Relaxed structures: I4/mmm Sr4P2O(101) on R-3 ZnGeO3(0001)

2 cells of Sr4P2O(101) on 4 of ZnGeO3(0001), with [010] along [1-210]; the film is strained by +3.5% and +3.3% in the plane and −1.2% along its normal. The learned potential PET-MAD placed the film on the substrate, for up to three pairs of terminations. DFT then relaxed up to 6 Å on each side of the interface, with the rest of the substrate held and the rest of the film rigid, and the same atoms of each slab alone.

The interface (32 Ge, 106 O, 20 P, 40 Sr and 32 Zn atoms), relaxed in r2SCAN+rVV10:
230
Lattice="4.9655 0 0 0 17.2009 0 0 0 53.76" pbc="T T F"
Zn 0.002 -0.001 7.175
Zn 2.484 4.299 7.175
Zn 0.002 8.6 7.175
Zn 2.484 12.9 7.175
O 1.858 0.025 7.452
O 4.014 1.595 7.451
O 1.577 2.681 7.454
O 4.341 4.325 7.452
O 1.531 5.895 7.451
O 4.059 6.981 7.454
O 1.858 8.625 7.452
O 4.014 10.195 7.451
O 1.577 11.281 7.454
O 4.341 12.925 7.452
O 1.531 14.496 7.451
O 4.059 15.581 7.454
Ge 4.965 2.866 8.411
Ge 2.482 7.166 8.411
Ge 4.965 11.466 8.411
Ge 2.482 15.766 8.411
Ge 2.483 1.433 8.568
Ge 0 5.733 8.568
Ge 2.483 10.033 8.568
Ge 0 14.333 8.568
O 0.867 1.595 9.561
O 3.433 2.75 9.562
O 0.666 4.253 9.562
O 3.349 5.896 9.561
O 0.95 7.05 9.562
O 3.148 8.553 9.562
O 0.867 10.196 9.561
O 3.433 11.35 9.562
O 0.666 12.853 9.562
O 3.349 14.496 9.561
O 0.95 15.65 9.562
O 3.148 17.154 9.562
Zn 0.001 -0.001 10.383
Zn 2.483 4.299 10.383
Zn 0.001 8.599 10.383
Zn 2.483 12.899 10.383
Zn 0 2.867 11.277
Zn 2.483 7.167 11.277
Zn 0 11.467 11.277
Zn 2.483 15.768 11.277
O 1.509 0.121 12.064
O 4.107 1.246 12.064
O 1.833 2.933 12.064
O 3.991 4.421 12.064
O 1.624 5.546 12.064
O 4.316 7.234 12.064
O 1.509 8.721 12.064
O 4.107 9.847 12.064
O 1.833 11.534 12.064
O 3.991 13.021 12.064
O 1.624 14.147 12.064
O 4.316 15.834 12.064
Ge 2.483 1.433 12.973
Ge 0 5.734 12.973
Ge 2.483 10.034 12.973
Ge 0 14.334 12.973
Ge 0 0 13.27
Ge 2.483 4.3 13.27
Ge 0 8.601 13.27
Ge 2.483 12.901 13.27
O 3.342 0.187 14.178
O 0.974 1.313 14.178
O 3.133 2.8 14.178
O 0.859 4.487 14.178
O 3.457 5.613 14.178
O 0.65 7.101 14.178
O 3.342 8.788 14.178
O 0.974 9.913 14.178
O 3.133 11.401 14.178
O 0.859 13.088 14.178
O 3.457 14.213 14.178
O 0.65 15.701 14.178
Zn 0 2.867 14.955
Zn 2.483 7.167 14.955
Zn 0 11.467 14.955
Zn 2.483 15.767 14.955
Zn 2.483 1.433 15.883
Zn 0 5.734 15.883
Zn 2.483 10.034 15.883
Zn 0 14.334 15.883
O 4.316 1.5 16.66
O 1.509 2.988 16.66
O 4.107 4.113 16.66
O 1.833 5.8 16.66
O 3.991 7.288 16.66
O 1.624 8.413 16.66
O 4.316 10.1 16.66
O 1.509 11.588 16.66
O 4.107 12.713 16.66
O 1.833 14.401 16.66
O 3.991 15.888 16.66
O 1.624 17.014 16.66
Ge 0 0 17.568
Ge 2.483 4.3 17.568
Ge 0 8.601 17.568
Ge 2.483 12.901 17.568
Ge 0 2.867 17.866
Ge 2.483 7.167 17.866
Ge 0 11.467 17.866
Ge 2.483 15.767 17.866
O 0.65 1.367 18.774
O 3.342 3.054 18.774
O 0.974 4.179 18.774
O 3.133 5.667 18.774
O 0.859 7.354 18.774
O 3.457 8.48 18.774
O 0.65 9.967 18.774
O 3.342 11.655 18.774
O 0.974 12.78 18.774
O 3.133 14.268 18.774
O 0.859 15.955 18.774
O 3.457 17.08 18.774
Zn 2.472 1.431 19.532
Zn 4.96 5.727 19.535
Zn 2.487 10.038 19.539
Zn 0.011 14.338 19.534
Zn 4.915 -0.001 20.484
Zn 2.462 4.287 20.488
Zn 0.049 8.575 20.499
Zn 2.512 12.925 20.493
O 1.778 0.055 21.219
O 3.93 1.559 21.244
O 1.551 2.686 21.24
O 4.3 4.362 21.242
O 1.699 11.286 21.243
O 1.536 5.849 21.27
O 4.118 6.972 21.283
O 1.884 8.646 21.298
O 4.082 10.15 21.267
O 4.346 12.948 21.283
O 1.501 14.466 21.256
O 4.065 15.574 21.261
Ge 4.897 2.86 22.172
Ge 2.512 7.148 22.241
Ge 0.093 11.468 22.186
Ge 2.444 15.778 22.183
Ge 2.391 1.439 22.411
Ge 0.016 5.721 22.43
Ge 2.593 10.019 22.444
Ge 4.948 14.335 22.443
O 0.785 1.607 23.345
O 3.342 2.754 23.343
O 0.993 10.252 23.349
O 3.012 17.159 23.334
O 0.597 4.234 23.37
O 3.385 5.864 23.409
O 1.002 6.982 23.389
O 3.234 8.535 23.401
O 3.546 11.32 23.386
O 0.734 12.888 23.386
O 3.343 14.519 23.391
O 0.893 15.656 23.362
Zn 4.802 0.011 24.1
Zn 0.203 8.623 24.119
Zn 2.36 4.295 24.206
Zn 2.633 12.871 24.199
Sr 4.748 2.922 25.436
Sr 0.247 11.525 25.457
Sr 3.008 7.043 25.609
Sr 2.073 15.623 25.554
P 4.48 0.131 26.362
P 0.571 8.745 26.379
P 2.241 4.189 26.628
P 2.76 12.787 26.632
Sr 1.89 1.149 28.029
Sr 3.134 9.765 28.039
Sr 1.015 6.769 28.467
Sr 4.011 15.365 28.455
O 3.459 6.974 28.643
O 1.566 15.57 28.655
Sr 3.544 4.459 29.51
Sr 1.48 13.068 29.521
P 3.865 1.415 30.372
P 1.159 10.015 30.378
Sr 3.753 7.785 30.859
Sr 1.27 16.386 30.859
P 1.27 5.638 31.49
P 3.752 14.239 31.49
Sr 1.274 2.656 32.33
Sr 3.756 11.256 32.33
Sr 1.271 8.499 33.128
O 3.754 8.493 33.129
O 1.271 17.094 33.129
Sr 3.753 17.099 33.128
Sr 3.754 5.738 33.926
Sr 1.272 14.338 33.926
P 3.754 2.758 34.767
P 1.271 11.359 34.767
Sr 1.27 0.612 35.395
Sr 3.753 9.212 35.395
P 1.27 7.065 36.025
P 3.752 15.666 36.025
Sr 1.274 4.083 36.866
Sr 3.756 12.683 36.866
O 1.271 1.319 37.664
Sr 3.753 1.325 37.664
Sr 1.271 9.925 37.664
O 3.754 9.92 37.664
Sr 3.754 7.164 38.462
Sr 1.272 15.765 38.462
P 3.754 4.185 39.303
P 1.271 12.786 39.303
Sr 1.27 2.038 39.931
Sr 3.753 10.639 39.931
P 1.27 8.492 40.561
P 3.752 17.092 40.561
Sr 1.274 5.509 41.401
Sr 3.756 14.11 41.401
O 1.272 2.885 42.178
Sr 3.755 2.861 42.181
Sr 1.272 11.461 42.181
O 3.754 11.485 42.178
Sr 1.272 0.013 42.861
Sr 3.755 8.613 42.861
P 3.75 5.662 43.807
P 1.267 14.262 43.807
Sr 1.272 3.086 44.605
Sr 3.754 11.687 44.605
P 3.75 1.3 44.859
P 1.267 9.9 44.859
Sr 1.269 6.762 45.377
Sr 3.752 15.363 45.377
O 1.267 4.64 46.475
O 3.75 13.24 46.475
Sr 3.753 4.129 46.593
Sr 1.27 12.73 46.593

The strained slab of I4/mmm Sr4P2O(101) alone (10 O, 20 P and 40 Sr atoms), relaxed in r2SCAN+rVV10:
70
Lattice="4.9655 0 0 0 17.2009 0 0 0 34.56" pbc="T T F"
Sr 3.734 2.943 6.797
Sr 1.26 11.544 6.797
Sr 3.754 6.894 7.289
Sr 1.264 15.494 7.289
P 3.744 0.148 7.351
P 1.267 8.749 7.352
P 1.249 4.242 8.14
P 3.741 12.843 8.14
Sr 1.257 1.285 9.252
Sr 3.745 9.887 9.252
O 3.748 7.008 9.719
O 1.263 15.61 9.718
Sr 1.266 7.01 9.779
Sr 3.746 15.61 9.778
Sr 3.752 4.425 10.584
Sr 1.266 13.026 10.585
P 3.746 1.353 11.508
P 1.264 9.953 11.508
Sr 3.748 7.78 12.052
Sr 1.265 16.38 12.052
P 1.264 5.633 12.682
P 3.747 14.234 12.682
Sr 1.268 2.651 13.523
Sr 3.751 11.251 13.523
Sr 1.265 8.493 14.321
O 3.748 8.488 14.321
O 1.265 17.088 14.321
Sr 3.748 17.094 14.321
Sr 3.749 5.732 15.119
Sr 1.266 14.333 15.119
P 3.749 2.753 15.96
P 1.266 11.354 15.96
Sr 1.265 0.606 16.588
Sr 3.748 9.207 16.588
P 1.264 7.06 17.218
P 3.747 15.66 17.218
Sr 1.268 4.077 18.058
Sr 3.751 12.678 18.058
O 1.265 1.314 18.857
Sr 3.748 1.32 18.856
Sr 1.265 9.92 18.856
O 3.748 9.915 18.857
Sr 3.749 7.159 19.654
Sr 1.266 15.759 19.654
P 3.749 4.18 20.495
P 1.266 12.78 20.495
Sr 1.265 2.033 21.123
Sr 3.748 10.633 21.123
P 1.264 8.486 21.753
P 3.747 17.087 21.753
Sr 1.268 5.504 22.594
Sr 3.751 14.104 22.594
O 1.266 2.88 23.37
Sr 3.749 2.855 23.373
Sr 1.266 11.456 23.373
O 3.749 11.48 23.37
Sr 1.267 0.007 24.054
Sr 3.749 8.608 24.054
P 3.744 5.657 24.999
P 1.262 14.257 24.999
Sr 1.266 3.081 25.797
Sr 3.749 11.681 25.797
P 3.744 1.294 26.052
P 1.262 9.895 26.052
Sr 1.264 6.757 26.57
Sr 3.746 15.357 26.57
O 1.262 4.635 27.667
O 3.744 13.235 27.667
Sr 3.748 4.124 27.785
Sr 1.265 12.724 27.785

The interface (32 Ge, 106 O, 20 P, 40 Sr and 32 Zn atoms), relaxed in r2SCAN+rVV10:
230
Lattice="4.9655 0 0 0 17.2009 0 0 0 53.76" pbc="T T F"
Zn 0.002 -0.001 7.219
Zn 2.484 4.299 7.219
Zn 0.002 8.6 7.219
Zn 2.484 12.9 7.219
O 1.858 0.025 7.496
O 4.014 1.595 7.495
O 1.577 2.681 7.498
O 4.341 4.325 7.496
O 1.531 5.895 7.495
O 4.059 6.981 7.498
O 1.858 8.625 7.496
O 4.014 10.195 7.495
O 1.577 11.281 7.498
O 4.341 12.925 7.496
O 1.531 14.496 7.495
O 4.059 15.581 7.498
Ge 4.965 2.866 8.455
Ge 2.482 7.166 8.455
Ge 4.965 11.466 8.455
Ge 2.482 15.766 8.455
Ge 2.483 1.433 8.613
Ge 0 5.733 8.613
Ge 2.483 10.033 8.613
Ge 0 14.333 8.613
O 0.867 1.595 9.605
O 3.433 2.75 9.607
O 0.666 4.253 9.607
O 3.349 5.896 9.605
O 0.95 7.05 9.607
O 3.148 8.553 9.607
O 0.867 10.196 9.605
O 3.433 11.35 9.607
O 0.666 12.853 9.607
O 3.349 14.496 9.605
O 0.95 15.65 9.607
O 3.148 17.154 9.607
Zn 0.001 -0.001 10.427
Zn 2.483 4.299 10.427
Zn 0.001 8.599 10.427
Zn 2.483 12.899 10.427
Zn 0 2.867 11.321
Zn 2.483 7.167 11.321
Zn 0 11.467 11.321
Zn 2.483 15.768 11.321
O 1.509 0.121 12.108
O 4.107 1.246 12.108
O 1.833 2.933 12.108
O 3.991 4.421 12.108
O 1.624 5.546 12.108
O 4.316 7.234 12.108
O 1.509 8.721 12.108
O 4.107 9.847 12.108
O 1.833 11.534 12.108
O 3.991 13.021 12.108
O 1.624 14.147 12.108
O 4.316 15.834 12.108
Ge 2.483 1.433 13.017
Ge 0 5.734 13.017
Ge 2.483 10.034 13.017
Ge 0 14.334 13.017
Ge 0 0 13.314
Ge 2.483 4.3 13.314
Ge 0 8.601 13.314
Ge 2.483 12.901 13.314
O 3.342 0.187 14.222
O 0.974 1.313 14.222
O 3.133 2.8 14.222
O 0.859 4.487 14.222
O 3.457 5.613 14.222
O 0.65 7.101 14.222
O 3.342 8.788 14.222
O 0.974 9.913 14.222
O 3.133 11.401 14.222
O 0.859 13.088 14.222
O 3.457 14.213 14.222
O 0.65 15.701 14.222
Zn 0 2.867 14.999
Zn 2.483 7.167 14.999
Zn 0 11.467 14.999
Zn 2.483 15.767 14.999
Zn 2.483 1.433 15.927
Zn 0 5.734 15.927
Zn 2.483 10.034 15.927
Zn 0 14.334 15.927
O 4.316 1.5 16.704
O 1.509 2.988 16.704
O 4.107 4.113 16.704
O 1.833 5.8 16.704
O 3.991 7.288 16.704
O 1.624 8.413 16.704
O 4.316 10.1 16.704
O 1.509 11.588 16.704
O 4.107 12.713 16.704
O 1.833 14.401 16.704
O 3.991 15.888 16.704
O 1.624 17.014 16.704
Ge 0 0 17.613
Ge 2.483 4.3 17.613
Ge 0 8.601 17.613
Ge 2.483 12.901 17.613
Ge 0 2.867 17.91
Ge 2.483 7.167 17.91
Ge 0 11.467 17.91
Ge 2.483 15.767 17.91
O 0.65 1.367 18.818
O 3.342 3.054 18.818
O 0.974 4.179 18.818
O 3.133 5.667 18.818
O 0.859 7.354 18.818
O 3.457 8.48 18.818
O 0.65 9.967 18.818
O 3.342 11.655 18.818
O 0.974 12.78 18.818
O 3.133 14.268 18.818
O 0.859 15.955 18.818
O 3.457 17.08 18.818
Zn 2.485 1.437 19.582
Zn 0.006 5.736 19.585
Zn 2.469 10.024 19.579
Zn 0.004 14.336 19.589
Zn 0.039 0.022 20.523
Zn 2.486 4.312 20.54
Zn 4.917 8.618 20.513
Zn 2.497 12.864 20.538
O 1.873 0.068 21.321
O 4.073 1.588 21.346
O 1.655 2.696 21.318
O 4.307 4.345 21.321
O 1.465 5.857 21.259
O 4.056 6.998 21.294
O 1.781 8.678 21.253
O 1.568 11.293 21.336
O 4.315 12.944 21.343
O 1.557 14.43 21.271
O 4.161 15.582 21.293
O 3.973 10.174 21.354
Ge 2.422 7.153 22.182
Ge 2.544 15.736 22.203
Ge 0.051 2.907 22.312
Ge 4.929 11.483 22.334
Ge 2.56 1.485 22.478
Ge 4.907 5.711 22.486
Ge 2.423 10.073 22.462
Ge 0.059 14.294 22.493
O 0.674 4.287 23.432
O 3.307 5.932 23.4
O 0.903 7.025 23.363
O 2.964 8.567 23.366
O 3.439 14.535 23.433
O 1.079 15.562 23.382
O 3.218 17.187 23.376
O 0.98 1.667 23.457
O 3.493 2.739 23.502
O 0.84 10.197 23.472
O 3.395 11.318 23.497
O 0.672 12.84 23.464
Zn 4.79 8.55 23.855
Zn 0.172 17.165 23.856
Zn 2.486 4.369 24.368
Zn 2.482 12.961 24.364
Sr 2.058 7.627 25.504
Sr 2.911 16.093 25.498
O 0.369 17.035 25.749
Sr 0.065 2.398 25.762
O 4.564 8.449 25.751
Sr 4.801 11.011 25.77
P 2.356 4.502 26.704
P 2.516 13.077 26.704
Sr 4.2 6.969 27.672
Sr 0.795 15.664 27.709
P 3.38 0.136 28.589
P 1.589 8.711 28.601
Sr 3.553 3.118 29.31
Sr 1.432 11.685 29.305
O 3.893 5.852 29.886
O 1.089 14.54 29.917
Sr 1.398 5.968 29.967
Sr 3.584 14.587 29.97
Sr 1.251 0.123 30.77
Sr 3.734 8.723 30.77
P 1.251 3.102 31.611
P 3.733 11.703 31.611
Sr 3.733 5.249 32.239
Sr 1.25 13.849 32.239
P 1.249 7.396 32.869
P 3.732 15.996 32.869
Sr 3.736 1.778 33.709
Sr 1.253 10.378 33.709
Sr 1.25 4.536 34.508
O 3.733 4.541 34.508
O 1.25 13.142 34.508
Sr 3.733 13.136 34.508
Sr 3.734 7.297 35.305
Sr 1.251 15.897 35.305
P 1.251 1.675 36.146
P 3.733 10.276 36.146
Sr 3.733 3.822 36.774
Sr 1.25 12.423 36.774
P 1.249 5.969 37.405
P 3.732 14.57 37.405
Sr 3.736 0.351 38.245
Sr 1.253 8.952 38.245
Sr 1.25 3.109 39.043
O 3.733 3.115 39.044
O 1.25 11.715 39.044
Sr 3.733 11.709 39.043
Sr 3.734 5.87 39.841
Sr 1.251 14.47 39.841
P 1.251 0.249 40.682
P 3.733 8.849 40.682
Sr 3.733 2.396 41.31
Sr 1.25 10.996 41.31
P 1.249 4.543 41.94
P 3.732 13.143 41.94
Sr 1.255 7.636 42.814
Sr 3.738 16.236 42.814
Sr 1.253 1.627 43.588
O 3.733 1.597 43.642
O 1.251 10.197 43.642
Sr 3.735 10.227 43.588
Sr 3.726 4.488 44.124
Sr 1.244 13.089 44.124
P 3.713 7.443 45.232
P 1.231 16.043 45.232
P 1.25 3.333 46.049
P 3.733 11.933 46.049
Sr 3.744 1.476 46.105
Sr 1.261 10.077 46.105
Sr 1.231 6.124 46.598
Sr 3.714 14.724 46.598

The strained slab of I4/mmm Sr4P2O(101) alone (10 O, 20 P and 40 Sr atoms), relaxed in r2SCAN+rVV10:
70
Lattice="4.9655 0 0 0 17.2009 0 0 0 34.56" pbc="T T F"
Sr 1.242 7.379 6.785
Sr 3.726 15.98 6.786
O 3.724 7.893 6.875
O 1.243 16.494 6.875
Sr 1.243 1.395 8.035
Sr 3.725 9.993 8.036
P 1.242 4.525 8.485
P 3.726 13.125 8.486
Sr 3.725 6.299 8.737
Sr 1.243 14.902 8.739
P 3.726 0.267 9.575
P 1.242 8.867 9.576
Sr 3.727 3.25 10.501
Sr 1.242 11.85 10.501
O 3.726 6.047 11.159
Sr 1.243 6.071 11.168
O 1.243 14.653 11.161
Sr 3.726 14.673 11.169
Sr 1.244 0.128 11.963
Sr 3.727 8.729 11.963
P 1.244 3.107 12.803
P 3.727 11.708 12.803
Sr 3.726 5.254 13.431
Sr 1.243 13.855 13.431
P 1.242 7.401 14.062
P 3.725 16.002 14.062
Sr 3.729 1.783 14.902
Sr 1.246 10.384 14.902
Sr 1.243 4.541 15.7
O 3.726 4.546 15.701
O 1.243 13.147 15.701
Sr 3.726 13.141 15.7
Sr 3.727 7.302 16.498
Sr 1.244 15.902 16.498
P 1.244 1.681 17.339
P 3.727 10.281 17.339
Sr 3.726 3.828 17.967
Sr 1.243 12.428 17.967
P 1.242 5.974 18.597
P 3.725 14.575 18.597
Sr 3.729 0.357 19.438
Sr 1.246 8.957 19.438
Sr 1.243 3.114 20.236
O 3.726 3.12 20.236
O 1.243 11.72 20.236
Sr 3.726 11.715 20.236
Sr 3.727 5.875 21.034
Sr 1.244 14.476 21.034
P 1.244 0.254 21.875
P 3.727 8.855 21.875
Sr 3.726 2.401 22.503
Sr 1.243 11.002 22.503
P 1.242 4.548 23.133
P 3.725 13.148 23.133
Sr 1.249 7.641 24.007
Sr 3.731 16.241 24.007
Sr 1.246 1.632 24.781
O 3.727 1.602 24.835
O 1.244 10.203 24.835
Sr 3.729 10.232 24.781
Sr 3.72 4.494 25.317
Sr 1.237 13.094 25.317
P 3.707 7.448 26.425
P 1.224 16.048 26.425
P 1.243 3.338 27.242
P 3.726 11.939 27.242
Sr 3.738 1.482 27.297
Sr 1.255 10.082 27.297
Sr 1.224 6.129 27.791
Sr 3.707 14.73 27.791
